Relaxed structures: P4132 Ta3Al2C(110) on P212121 Rb2S5(001)

2 cells of Ta3Al2C(110) on 3 of Rb2S5(001), with [001] along [010]; the film is strained by −1.2% and −3.2% in the plane and +1.6% along its normal. The learned potential PET-MAD placed the film on the substrate, for up to three pairs of terminations. DFT then relaxed up to 6 Å on each side of the interface, with the rest of the substrate held and the rest of the film rigid, and the same atoms of each slab alone.

The interface (48 Al, 24 C, 36 Rb, 90 S and 72 Ta atoms), relaxed in r2SCAN+rVV10:
270
Lattice="0 6.8191 0 -19.6805 0 0 0 0 53.76" pbc="T T F"
S -13.545 2.663 6.64
S -6.985 2.663 6.64
S -0.424 2.663 6.64
S -16.735 1.645 7.214
S -10.175 1.645 7.214
S -3.614 1.645 7.214
Rb -16.844 5.051 7.196
Rb -10.284 5.051 7.196
Rb -3.723 5.051 7.196
S -14.756 1.186 7.437
S -8.196 1.186 7.437
S -1.636 1.186 7.437
S -13.542 4.337 7.912
S -6.982 4.337 7.912
S -0.421 4.337 7.912
S -19.02 3.999 9.616
S -12.459 3.999 9.616
S -5.899 3.999 9.616
Rb -18.901 0.574 9.779
Rb -12.341 0.574 9.779
Rb -5.781 0.574 9.779
Rb -15.618 2.841 10.299
Rb -9.058 2.841 10.299
Rb -2.498 2.841 10.299
S -15.776 6.255 10.501
S -9.216 6.255 10.501
S -2.655 6.255 10.501
S -16.85 5.952 12.222
S -10.29 5.952 12.222
S -3.73 5.952 12.222
S -17.993 2.273 12.675
S -11.433 2.273 12.675
S -4.873 2.273 12.675
S -13.396 1.705 12.768
S -6.836 1.705 12.768
S -0.276 1.705 12.768
Rb -13.621 5.131 12.898
Rb -7.061 5.131 12.898
Rb -0.501 5.131 12.898
S -16.764 0.791 13.468
S -10.204 0.791 13.468
S -3.644 0.791 13.468
S -16.037 4.201 15.377
S -9.476 4.201 15.377
S -2.916 4.201 15.377
Rb -19.18 1.721 15.947
Rb -12.62 1.721 15.947
Rb -6.059 1.721 15.947
S -19.404 5.114 16.077
S -12.844 5.114 16.077
S -6.284 5.114 16.077
S -14.808 5.682 16.17
S -8.248 5.682 16.17
S -1.687 5.682 16.17
S -15.951 2.542 16.623
S -9.391 2.542 16.623
S -2.83 2.542 16.623
S -17.005 2.857 18.347
S -10.445 2.857 18.347
S -3.885 2.857 18.347
Rb -17.183 6.267 18.541
Rb -10.623 6.267 18.541
Rb -4.063 6.267 18.541
Rb -13.903 3.961 19.05
Rb -7.343 3.961 19.05
Rb -0.783 3.961 19.05
S -13.725 0.553 19.244
S -7.165 0.553 19.244
S -0.605 0.553 19.244
S -19.231 0.868 20.968
S -12.671 0.868 20.968
S -6.11 0.868 20.968
S -18.088 4.546 21.421
S -11.528 4.546 21.421
S -4.967 4.546 21.421
S -16.124 5.114 21.514
S -9.564 5.114 21.514
S -3.004 5.114 21.514
Rb -15.9 1.688 21.643
Rb -9.339 1.688 21.643
Rb -2.779 1.688 21.643
S -19.317 6.028 22.214
S -12.757 6.028 22.214
S -6.196 6.028 22.214
S -13.484 2.618 24.122
S -6.924 2.618 24.122
S -0.364 2.618 24.122
Rb -16.901 5.098 24.694
Rb -10.341 5.098 24.694
Rb -3.781 5.098 24.694
S -16.677 1.705 24.823
S -10.116 1.705 24.823
S -3.556 1.705 24.823
S -14.713 1.137 24.916
S -8.153 1.137 24.916
S -1.593 1.137 24.916
S -13.57 4.277 25.369
S -7.01 4.277 25.369
S -0.45 4.277 25.369
Rb -5.515 0.573 26.937
S -19.097 3.93 27.114
S -12.467 4 27.091
S -6.055 4.019 27.177
Rb -18.823 0.505 27.396
Rb -12.366 0.663 27.422
S -2.531 6.348 27.598
Rb -2.664 2.907 27.813
Rb -15.892 2.975 27.945
S -15.633 6.42 27.868
Rb -9.289 3.069 28.092
S -3.72 5.722 29.185
S -16.706 5.755 29.515
S -9.98 6.109 29.51
Rb -6.756 6.31 29.868
Rb -0.773 5.052 29.973
Rb -13.482 5.162 29.983
S -1.469 1.89 30.947
S -11.151 2.701 30.952
S -18.041 2.885 31.092
S -7.855 2.857 31.077
S -14.673 1.751 31.439
S -4.609 1.643 31.486
S -9.312 6.303 31.576
S -18.563 6.448 31.973
S -4.811 5.205 32.118
S -12.34 0.04 32.453
Al -5.949 3.096 32.513
Al -12.629 2.742 32.631
Ta -19.566 1.805 32.719
Al -2.802 2.594 32.663
Ta -9.715 1.86 32.755
Al -15.245 3.41 32.839
Ta -8.411 4.282 32.943
Ta -17.951 4.227 32.966
Ta -14.737 0.718 33.712
Ta -4.989 0.641 33.755
Ta -13.092 5.151 33.9
Ta -3.16 5.223 33.87
Al -10.289 6 33.897
Al -0.387 5.973 33.904
Al -17.487 0.047 34.005
Al -7.752 6.789 33.953
C -18.771 2.937 34.402
C -8.97 2.926 34.468
Al -5.991 4.955 34.511
Al -2.188 0.863 34.565
Al -15.787 5.07 34.637
Al -12.018 0.953 34.666
Ta -11.055 3.489 34.947
Ta -1.202 3.46 34.873
Ta -6.901 2.416 35.019
Ta -16.72 2.43 35.085
Ta -13.911 2.891 35.373
Ta -4.06 2.943 35.354
C -15.163 1.181 35.836
C -5.302 1.205 35.826
Ta -19.242 1.268 35.806
Ta -9.443 1.25 35.821
Ta -18.407 4.667 35.823
C -12.684 4.613 35.917
Ta -8.575 4.646 35.857
C -2.794 4.608 35.88
Ta -4.079 6.329 36.315
Ta -13.925 6.355 36.355
Ta -6.941 0.071 36.738
Ta -11.074 5.826 36.725
Ta -1.215 5.809 36.736
Ta -16.774 0.077 36.797
Al -12.008 1.619 37.141
Al -2.164 1.591 37.077
Al -15.832 4.285 37.118
Al -5.996 4.294 37.074
C -18.842 6.375 37.12
C -9.009 6.368 37.132
Al -17.619 2.579 37.827
Al -7.769 2.572 37.815
Al -10.215 3.327 37.816
Al -0.39 3.32 37.796
Ta -4.929 1.793 37.949
Ta -14.776 1.796 37.965
Ta -13.066 4.111 37.99
Ta -3.224 4.094 37.969
Ta -9.851 0.696 38.792
Ta -0.011 0.696 38.792
Ta -17.997 5.195 38.788
Ta -8.157 5.195 38.788
Al -15.151 5.977 38.941
Al -5.311 5.977 38.941
Al -12.702 6.728 38.941
Al -2.862 6.728 38.941
C -13.924 2.943 39.629
C -4.084 2.943 39.629
Al -16.929 0.874 39.661
Al -7.089 0.874 39.661
Al -10.919 5.013 39.659
Al -1.079 5.013 39.659
Ta -11.855 2.4 40.028
Ta -2.015 2.4 40.028
Ta -15.992 3.488 40.029
Ta -6.151 3.488 40.029
Ta -18.843 2.946 40.446
Ta -9.003 2.946 40.446
Ta -14.371 1.237 40.911
C -10.248 1.238 40.912
Ta -4.53 1.237 40.911
C -0.407 1.238 40.912
Ta -13.479 4.649 40.91
Ta -3.639 4.649 40.91
C -17.6 4.65 40.91
C -7.759 4.65 40.91
Ta -18.846 6.352 41.374
Ta -9.005 6.352 41.374
Ta -11.851 0.075 41.789
Ta -2.01 0.075 41.789
Ta -15.996 5.809 41.799
Ta -6.156 5.809 41.799
Al -16.929 1.608 42.148
Al -7.089 1.608 42.148
Al -10.922 4.277 42.147
Al -1.082 4.277 42.147
C -13.924 6.354 42.2
C -4.083 6.354 42.2
Al -12.706 2.571 42.872
Al -2.866 2.571 42.872
Al -15.142 3.309 42.873
Al -5.302 3.309 42.873
Ta -19.677 1.79 43.006
Ta -9.836 1.79 43.006
Ta -18.014 4.097 43.009
Ta -8.174 4.097 43.009
Ta -14.781 0.695 43.846
Ta -4.94 0.695 43.846
Ta -13.071 5.19 43.84
Ta -3.231 5.19 43.84
Al -10.24 5.981 43.961
Al -0.4 5.981 43.961
Al -17.613 6.722 43.964
Al -7.772 6.722 43.964
Al -12.025 0.879 44.691
Al -2.185 0.879 44.691
C -18.849 2.945 44.719
C -9.009 2.945 44.719
Al -15.825 5.002 44.691
Al -5.985 5.002 44.691
Ta -16.78 2.387 45.054
Ta -6.94 2.387 45.054
Ta -11.075 3.496 45.054
Ta -1.235 3.496 45.054
Ta -13.924 2.939 45.495
Ta -4.084 2.939 45.495
Ta -19.283 1.197 45.917
Ta -9.443 1.197 45.917
Ta -18.409 4.687 45.917
Ta -8.569 4.687 45.917
C -15.203 1.278 46.069
C -5.362 1.278 46.069
C -12.657 4.613 46.061
C -2.817 4.613 46.061
Ta -13.93 6.354 46.354
Ta -4.09 6.354 46.354
Ta -16.791 0.026 46.661
Ta -6.951 0.026 46.661
Ta -11.063 5.861 46.662
Ta -1.223 5.861 46.662
Al -11.927 1.657 47.114
Al -2.087 1.657 47.114
Al -15.927 4.227 47.113
Al -6.087 4.227 47.113
C -18.85 6.348 47.147
C -9.009 6.348 47.147

The strained slab of P4132 Ta3Al2C(110) alone (48 Al, 24 C and 72 Ta atoms), relaxed in r2SCAN+rVV10:
144
Lattice="0 6.8191 0 -19.6805 0 0 0 0 28" pbc="T T F"
Al -12.665 2.573 6.776
Al -2.825 2.573 6.776
Al -15.158 3.31 6.775
Al -5.318 3.31 6.775
Ta -19.557 1.767 7.042
Ta -9.717 1.767 7.042
Ta -18.103 4.114 7.041
Ta -8.263 4.114 7.041
Ta -14.797 0.659 7.854
Ta -4.957 0.659 7.854
Ta -13.025 5.224 7.854
Ta -3.185 5.224 7.854
Al -10.224 5.945 7.881
Al -0.384 5.945 7.881
Al -17.598 6.756 7.88
Al -7.758 6.756 7.88
Al -12.02 0.868 8.589
Al -2.18 0.868 8.589
C -18.832 2.942 8.583
C -8.992 2.942 8.583
Al -15.802 5.014 8.588
Al -5.962 5.014 8.588
Ta -16.75 2.377 8.949
Ta -6.91 2.377 8.949
Ta -11.074 3.506 8.95
Ta -1.234 3.506 8.95
Ta -13.912 2.941 9.415
Ta -4.071 2.941 9.415
C -15.142 1.234 9.878
C -5.301 1.234 9.878
Ta -19.269 1.253 9.877
Ta -9.429 1.253 9.877
Ta -18.394 4.631 9.877
C -12.681 4.649 9.878
Ta -8.554 4.631 9.877
C -2.841 4.649 9.878
Ta -13.912 6.351 10.359
Ta -4.071 6.351 10.359
Ta -16.765 0.065 10.751
Ta -6.925 0.065 10.751
Ta -11.058 5.818 10.752
Ta -1.218 5.818 10.752
Al -12.001 1.603 11.111
Al -2.16 1.603 11.111
Al -15.823 4.279 11.11
Al -5.983 4.279 11.11
C -18.832 6.352 11.153
C -8.992 6.352 11.153
Al -17.603 2.564 11.834
Al -7.763 2.564 11.834
Al -10.22 3.319 11.833
Al -0.379 3.319 11.833
Ta -14.766 1.778 11.989
Ta -4.926 1.778 11.989
Ta -13.057 4.104 11.988
Ta -3.217 4.104 11.988
Ta -9.839 0.693 12.81
Ta 0.002 0.693 12.81
Ta -17.985 5.192 12.807
Ta -8.144 5.192 12.807
Al -15.139 5.974 12.959
Al -5.298 5.974 12.959
Al -12.69 6.725 12.96
Al -2.849 6.725 12.96
C -13.912 2.94 13.647
C -4.071 2.94 13.647
Al -16.917 0.871 13.679
Al -7.077 0.871 13.679
Al -10.906 5.011 13.677
Al -1.066 5.011 13.677
Ta -11.843 2.397 14.046
Ta -2.003 2.397 14.046
Ta -15.979 3.485 14.048
Ta -6.139 3.485 14.048
Ta -18.831 2.943 14.465
Ta -8.99 2.943 14.465
Ta -14.358 1.234 14.93
C -10.235 1.236 14.93
Ta -4.518 1.234 14.93
C -0.395 1.236 14.93
C -17.587 4.647 14.929
Ta -13.467 4.646 14.929
C -7.747 4.647 14.929
Ta -3.627 4.646 14.929
Ta -18.833 6.35 15.392
Ta -8.993 6.35 15.392
Ta -11.838 0.072 15.807
Ta -1.998 0.072 15.807
Ta -15.983 5.806 15.817
Ta -6.143 5.806 15.817
Al -16.916 1.605 16.166
Al -7.076 1.605 16.166
Al -10.909 4.274 16.165
Al -1.069 4.274 16.165
C -13.911 6.351 16.218
C -4.071 6.351 16.218
Al -12.693 2.568 16.89
Al -2.853 2.568 16.89
Al -15.13 3.307 16.891
Al -5.289 3.307 16.891
Ta -19.664 1.787 17.025
Ta -9.824 1.787 17.025
Ta -18.001 4.094 17.027
Ta -8.161 4.094 17.027
Ta -14.768 0.692 17.864
Ta -4.928 0.692 17.864
Ta -13.058 5.187 17.859
Ta -3.218 5.187 17.859
Al -10.228 5.979 17.979
Al -0.387 5.979 17.979
Al -17.6 6.719 17.982
Al -7.76 6.719 17.982
Al -12.012 0.876 18.709
Al -2.172 0.876 18.709
C -18.837 2.942 18.737
C -8.996 2.942 18.737
Al -15.813 4.999 18.71
Al -5.973 4.999 18.71
Ta -16.768 2.385 19.073
Ta -6.927 2.385 19.073
Ta -11.063 3.493 19.072
Ta -1.222 3.493 19.072
Ta -13.912 2.937 19.514
Ta -4.071 2.937 19.514
Ta -19.27 1.194 19.936
Ta -9.43 1.194 19.936
Ta -18.396 4.684 19.935
Ta -8.556 4.684 19.935
C -15.19 1.275 20.087
C -5.35 1.275 20.087
C -12.644 4.61 20.079
C -2.804 4.61 20.079
Ta -13.918 6.351 20.372
Ta -4.077 6.351 20.372
Ta -16.779 0.023 20.679
Ta -6.939 0.023 20.679
Ta -11.051 5.858 20.68
Ta -1.21 5.858 20.68
Al -11.914 1.655 21.132
Al -2.074 1.655 21.132
Al -15.914 4.224 21.131
Al -6.074 4.224 21.131
C -18.837 6.346 21.166
C -8.997 6.346 21.166

The interface (48 Al, 24 C, 36 Rb, 90 S and 72 Ta atoms), relaxed in r2SCAN+rVV10:
270
Lattice="0 6.8191 0 -19.6805 0 0 0 0 53.76" pbc="T T F"
S -13.545 2.663 6.625
S -6.985 2.663 6.625
S -0.424 2.663 6.625
S -16.735 1.645 7.2
S -10.175 1.645 7.2
S -3.614 1.645 7.2
Rb -16.844 5.051 7.182
Rb -10.284 5.051 7.182
Rb -3.723 5.051 7.182
S -14.756 1.186 7.422
S -8.196 1.186 7.422
S -1.636 1.186 7.422
S -13.542 4.337 7.897
S -6.982 4.337 7.897
S -0.421 4.337 7.897
S -19.02 3.999 9.601
S -12.459 3.999 9.601
S -5.899 3.999 9.601
Rb -18.901 0.574 9.764
Rb -12.341 0.574 9.764
Rb -5.781 0.574 9.764
Rb -15.618 2.841 10.284
Rb -9.058 2.841 10.284
Rb -2.498 2.841 10.284
S -15.776 6.255 10.487
S -9.216 6.255 10.487
S -2.655 6.255 10.487
S -16.85 5.952 12.208
S -10.29 5.952 12.208
S -3.73 5.952 12.208
S -17.993 2.273 12.66
S -11.433 2.273 12.66
S -4.873 2.273 12.66
S -13.396 1.705 12.754
S -6.836 1.705 12.754
S -0.276 1.705 12.754
Rb -13.621 5.131 12.883
Rb -7.061 5.131 12.883
Rb -0.501 5.131 12.883
S -16.764 0.791 13.454
S -10.204 0.791 13.454
S -3.644 0.791 13.454
S -16.037 4.201 15.362
S -9.476 4.201 15.362
S -2.916 4.201 15.362
Rb -19.18 1.721 15.933
Rb -12.62 1.721 15.933
Rb -6.059 1.721 15.933
S -19.404 5.114 16.062
S -12.844 5.114 16.062
S -6.284 5.114 16.062
S -14.808 5.682 16.156
S -8.248 5.682 16.156
S -1.687 5.682 16.156
S -15.951 2.542 16.608
S -9.391 2.542 16.608
S -2.83 2.542 16.608
S -17.005 2.857 18.332
S -10.445 2.857 18.332
S -3.885 2.857 18.332
Rb -17.183 6.267 18.527
Rb -10.623 6.267 18.527
Rb -4.063 6.267 18.527
Rb -13.903 3.961 19.035
Rb -7.343 3.961 19.035
Rb -0.783 3.961 19.035
S -13.725 0.553 19.23
S -7.165 0.553 19.23
S -0.605 0.553 19.23
S -19.231 0.868 20.954
S -12.671 0.868 20.954
S -6.11 0.868 20.954
S -18.088 4.546 21.406
S -11.528 4.546 21.406
S -4.967 4.546 21.406
S -16.124 5.114 21.5
S -9.564 5.114 21.5
S -3.004 5.114 21.5
Rb -15.9 1.688 21.629
Rb -9.339 1.688 21.629
Rb -2.779 1.688 21.629
S -19.317 6.028 22.2
S -12.757 6.028 22.2
S -6.196 6.028 22.2
S -13.484 2.618 24.108
S -6.924 2.618 24.108
S -0.364 2.618 24.108
Rb -16.901 5.098 24.679
Rb -10.341 5.098 24.679
Rb -3.781 5.098 24.679
S -16.677 1.705 24.808
S -10.116 1.705 24.808
S -3.556 1.705 24.808
S -14.713 1.137 24.902
S -8.153 1.137 24.902
S -1.593 1.137 24.902
S -13.57 4.277 25.354
S -7.01 4.277 25.354
S -0.45 4.277 25.354
Rb -18.842 0.574 27.079
S -12.507 3.909 27.08
S -5.994 3.896 27.098
S -19.162 3.982 27.152
Rb -5.996 0.491 27.296
Rb -12.06 0.517 27.602
S -15.699 6.14 27.621
Rb -15.734 2.683 27.706
Rb -2.659 3.229 27.971
Rb -9.061 3.305 28.353
S -8.983 6.717 28.718
S -2.754 0.256 29.152
S -16.605 6.355 29.452
Rb -13.996 4.663 29.915
S -5.581 1.903 30.076
S -17.194 4.357 30.178
Rb -5.052 5.019 30.183
S -8.064 5.711 30.315
Rb -0.056 6.153 30.309
S -13.052 0.834 30.892
S -7.365 2.347 31.025
S -3.068 0.314 31.297
S -18.505 2.265 31.32
S -1.704 3.627 31.36
S -11.503 4.09 31.671
Al -7.788 0.228 32.186
S -9.968 0.864 32.189
S -16.105 6.241 32.464
Al -12.241 6.163 32.508
Ta -17.003 3.812 32.679
Al -2.357 5.382 32.699
Ta -13.042 2.337 32.763
C -14.993 3.087 32.782
Al -17.963 0.856 32.907
C -5.153 3.039 32.92
Ta -3.113 2.426 32.986
Ta -7.237 3.557 33.195
Ta -0.209 3.014 33.43
Ta -10.145 3.126 33.539
C -8.847 4.856 33.838
C -18.579 4.647 33.909
Ta -5.585 1.312 34.019
Ta -15.42 1.383 34.007
C -1.528 1.407 33.991
Ta -14.545 4.792 33.981
Ta -4.714 4.699 34.072
C -11.633 1.737 34.21
Ta -0.228 6.477 34.417
Ta -10.058 6.576 34.401
Ta -7.215 5.913 34.844
Ta -3.072 0.228 34.906
Ta -12.965 0.314 34.947
Ta -17.075 5.88 34.868
Al -8.149 1.713 35.062
Al -2.109 4.388 35.124
Al -11.975 4.507 35.096
Al -17.987 1.744 35.247
C -5.141 6.438 35.254
C -15.006 6.467 35.278
Al -3.898 2.693 35.96
Al -13.716 2.762 35.952
Al -16.185 3.449 35.952
Al -6.389 3.404 35.958
Ta -1.028 1.9 36.128
Ta -19.07 4.226 36.082
Ta -9.196 4.237 36.061
Ta -10.815 1.914 36.154
Ta -15.793 0.831 36.927
Ta -5.963 0.814 36.92
Ta -14.123 5.324 36.937
Ta -4.28 5.299 36.93
Al -8.807 0.056 37.033
Al -11.27 6.102 37.047
Al -1.438 6.079 37.037
Al -18.669 0.027 37.055
Al -13.049 1.02 37.786
Al -3.211 0.994 37.792
C -10.031 3.117 37.763
C -0.204 3.08 37.754
Al -16.882 5.144 37.789
Al -7.042 5.145 37.792
Ta -17.816 2.532 38.16
Ta -7.976 2.532 38.16
Ta -12.112 3.619 38.161
Ta -2.272 3.619 38.161
Ta -14.963 3.078 38.578
Ta -5.123 3.078 38.578
C -16.208 1.37 39.043
Ta -10.491 1.369 39.043
C -6.368 1.37 39.043
Ta -0.651 1.369 39.043
Ta -19.44 4.781 39.042
C -13.72 4.782 39.042
Ta -9.6 4.781 39.042
C -3.88 4.782 39.042
Ta -14.966 6.484 39.505
Ta -5.125 6.484 39.505
Ta -17.811 0.206 39.921
Ta -7.971 0.206 39.921
Ta -12.116 5.941 39.93
Ta -2.276 5.941 39.93
Al -13.054 1.737 40.294
Al -3.213 1.737 40.294
Al -16.876 4.412 40.292
Al -7.036 4.412 40.292
C -10.043 6.487 40.326
C -0.203 6.487 40.326
Al -18.656 2.699 41.01
Al -8.816 2.699 41.01
Al -11.27 3.45 41.013
Al -1.43 3.45 41.013
Ta -15.811 1.918 41.161
Ta -5.971 1.918 41.161
Ta -14.12 4.234 41.163
Ta -4.28 4.234 41.163
Ta -10.899 0.827 41.975
Ta -1.059 0.827 41.975
Ta -19.033 5.324 41.972
Ta -9.193 5.324 41.972
Al -13.74 0.042 42.123
Al -3.9 0.042 42.123
Al -16.191 6.106 42.121
Al -6.35 6.106 42.121
Al -17.967 1.006 42.846
Al -8.127 1.006 42.846
C -14.968 3.076 42.825
C -5.128 3.076 42.825
Al -11.964 5.141 42.848
Al -2.124 5.141 42.848
Ta -12.908 2.532 43.194
Ta -3.067 2.532 43.194
Ta -17.025 3.619 43.196
Ta -7.185 3.619 43.196
Ta -10.045 3.073 43.588
Ta -0.204 3.073 43.588
Ta -15.406 1.354 44.092
C -11.273 1.389 44.079
Ta -5.566 1.354 44.092
C -1.433 1.389 44.079
C -18.663 4.763 44.076
Ta -14.526 4.795 44.093
C -8.823 4.763 44.076
Ta -4.685 4.795 44.093
Ta -10.048 6.484 44.517
Ta -0.208 6.484 44.517
Ta -12.874 0.223 44.952
Ta -3.034 0.223 44.952
Ta -17.055 5.926 44.955
Ta -7.215 5.926 44.955
Al -17.981 1.749 45.356
Al -8.141 1.749 45.356
Al -11.953 4.396 45.36
Al -2.113 4.396 45.36
C -14.965 6.484 45.397
C -5.125 6.484 45.397
Ta -10.945 1.96 46.088
Ta -1.105 1.96 46.088
Ta -18.99 4.184 46.085
Ta -9.15 4.184 46.085
Al -13.741 2.631 46.187
Al -3.901 2.631 46.187
Al -16.195 3.506 46.187
Al -6.354 3.506 46.187
Ta -15.765 0.825 46.91
Ta -5.925 0.825 46.91
Ta -14.179 5.311 46.906
Ta -4.339 5.311 46.906
Al -11.329 6.16 47.135
Al -1.489 6.16 47.135
Al -18.613 6.809 47.134
Al -8.773 6.809 47.134

The strained slab of P4132 Ta3Al2C(110) alone (48 Al, 24 C and 72 Ta atoms), relaxed in r2SCAN+rVV10:
144
Lattice="0 6.8191 0 -19.6805 0 0 0 0 28" pbc="T T F"
Al -17.895 0.956 6.838
Al -8.055 0.956 6.838
Al -11.984 5.042 6.839
Al -2.144 5.042 6.839
C -14.94 2.999 6.878
C -5.099 2.999 6.878
Ta -12.895 2.486 7.298
Ta -3.055 2.486 7.298
Ta -16.984 3.512 7.297
Ta -7.144 3.512 7.297
Ta -10.02 2.999 7.62
Ta -0.179 2.999 7.62
C -11.298 1.267 7.908
C -1.458 1.267 7.908
C -18.581 4.73 7.909
C -8.741 4.73 7.909
Ta -15.388 1.29 8.031
Ta -5.548 1.29 8.031
Ta -14.491 4.708 8.031
Ta -4.651 4.708 8.031
Ta -10.019 6.408 8.43
Ta -0.179 6.408 8.43
Ta -12.864 0.139 8.904
Ta -3.024 0.139 8.904
Ta -17.015 5.859 8.904
Ta -7.174 5.859 8.904
Al -17.953 1.663 9.277
Al -8.113 1.663 9.277
Al -11.926 4.335 9.277
Al -2.086 4.335 9.277
C -14.94 6.409 9.268
C -5.099 6.409 9.268
Al -13.711 2.629 9.997
Al -3.871 2.629 9.997
Al -16.168 3.368 9.996
Al -6.327 3.368 9.996
Ta -10.882 1.846 10.127
Ta -1.042 1.846 10.127
Ta -18.997 4.152 10.127
Ta -9.157 4.152 10.127
Ta -15.768 0.752 10.963
Ta -5.927 0.752 10.963
Ta -14.111 5.245 10.961
Ta -4.271 5.245 10.961
Al -11.24 6.032 11.094
Al -1.399 6.032 11.094
Al -18.64 6.784 11.093
Al -8.8 6.784 11.093
Al -13.027 0.922 11.825
Al -3.187 0.922 11.825
C -10.019 2.998 11.765
C -0.179 2.998 11.765
Al -16.852 5.076 11.823
Al -7.012 5.076 11.823
Ta -17.791 2.455 12.189
Ta -7.951 2.455 12.189
Ta -12.087 3.543 12.191
Ta -2.247 3.543 12.191
Ta -14.938 3.001 12.607
Ta -5.098 3.001 12.607
C -16.183 1.294 13.073
Ta -10.466 1.292 13.073
C -6.343 1.294 13.073
Ta -0.626 1.292 13.073
Ta -19.415 4.704 13.072
C -13.695 4.706 13.072
Ta -9.575 4.704 13.072
C -3.855 4.706 13.072
Ta -14.941 6.408 13.535
Ta -5.101 6.408 13.535
Ta -17.786 0.13 13.95
Ta -7.946 0.13 13.95
Ta -12.091 5.864 13.96
Ta -2.251 5.864 13.96
Al -13.029 1.661 14.323
Al -3.188 1.661 14.323
Al -16.851 4.336 14.321
Al -7.011 4.336 14.321
C -10.019 6.41 14.355
C -0.178 6.41 14.355
Al -18.631 2.623 15.04
Al -8.791 2.623 15.04
Al -11.245 3.373 15.042
Al -1.405 3.373 15.042
Ta -15.786 1.841 15.191
Ta -5.946 1.841 15.191
Ta -14.095 4.158 15.193
Ta -4.255 4.158 15.193
Ta -10.874 0.75 16.005
Ta -1.034 0.75 16.005
Ta -19.008 5.247 16.002
Ta -9.168 5.247 16.002
Al -16.166 6.029 16.15
Al -6.325 6.029 16.15
Al -13.715 6.785 16.153
Al -3.875 6.785 16.153
Al -17.942 0.929 16.875
Al -8.102 0.929 16.875
C -14.943 2.999 16.854
C -5.103 2.999 16.854
Al -11.939 5.065 16.877
Al -2.099 5.065 16.877
Ta -12.883 2.455 17.224
Ta -3.042 2.455 17.224
Ta -17 3.542 17.225
Ta -7.16 3.542 17.225
Ta -10.02 2.997 17.617
Ta -0.179 2.997 17.617
Ta -15.381 1.277 18.121
C -11.248 1.313 18.108
Ta -5.541 1.277 18.121
C -1.408 1.313 18.108
C -18.639 4.687 18.106
Ta -14.501 4.718 18.123
C -8.798 4.687 18.106
Ta -4.66 4.718 18.123
Ta -10.023 6.407 18.547
Ta -0.183 6.407 18.547
Ta -12.849 0.146 18.981
Ta -3.009 0.146 18.981
Ta -17.03 5.849 18.984
Ta -7.19 5.849 18.984
Al -17.956 1.673 19.386
Al -8.116 1.673 19.386
Al -11.928 4.319 19.39
Al -2.088 4.319 19.39
C -14.94 6.408 19.427
C -5.1 6.408 19.427
Ta -10.92 1.883 20.118
Ta -1.08 1.883 20.118
Ta -18.965 4.108 20.115
Ta -9.125 4.108 20.115
Al -13.716 2.554 20.216
Al -3.876 2.554 20.216
Al -16.17 3.43 20.216
Al -6.33 3.43 20.216
Ta -15.741 0.749 20.939
Ta -5.9 0.749 20.939
Ta -14.154 5.234 20.935
Ta -4.314 5.234 20.935
Al -11.304 6.084 21.164
Al -1.464 6.084 21.164
Al -18.588 6.732 21.163
Al -8.748 6.732 21.163
